Relaxed structures: bilayer InS

The layers stand free in vacuum.

The bilayer (4 In and 4 S atoms), relaxed in r2SCAN+rVV10:
8
Lattice="3.8634 0 0 -1.9317 3.3458 0 0 0 29.16" pbc="T T F"
S 1.932 1.115 7.925
In 0 2.231 9.101
In 0 2.231 11.89
S 1.932 1.115 13.062
S 0 2.231 16.098
In 1.932 1.115 17.27
In 1.932 1.115 20.059
S 0 2.231 21.235

One layer alone (2 In and 2 S atoms), relaxed in r2SCAN+rVV10:
4
Lattice="3.8634 0 0 -1.9317 3.3458 0 0 0 29.16" pbc="T T F"
S 0 2.231 16.094
In 1.932 1.115 17.271
In 1.932 1.115 20.06
S 0 2.231 21.237
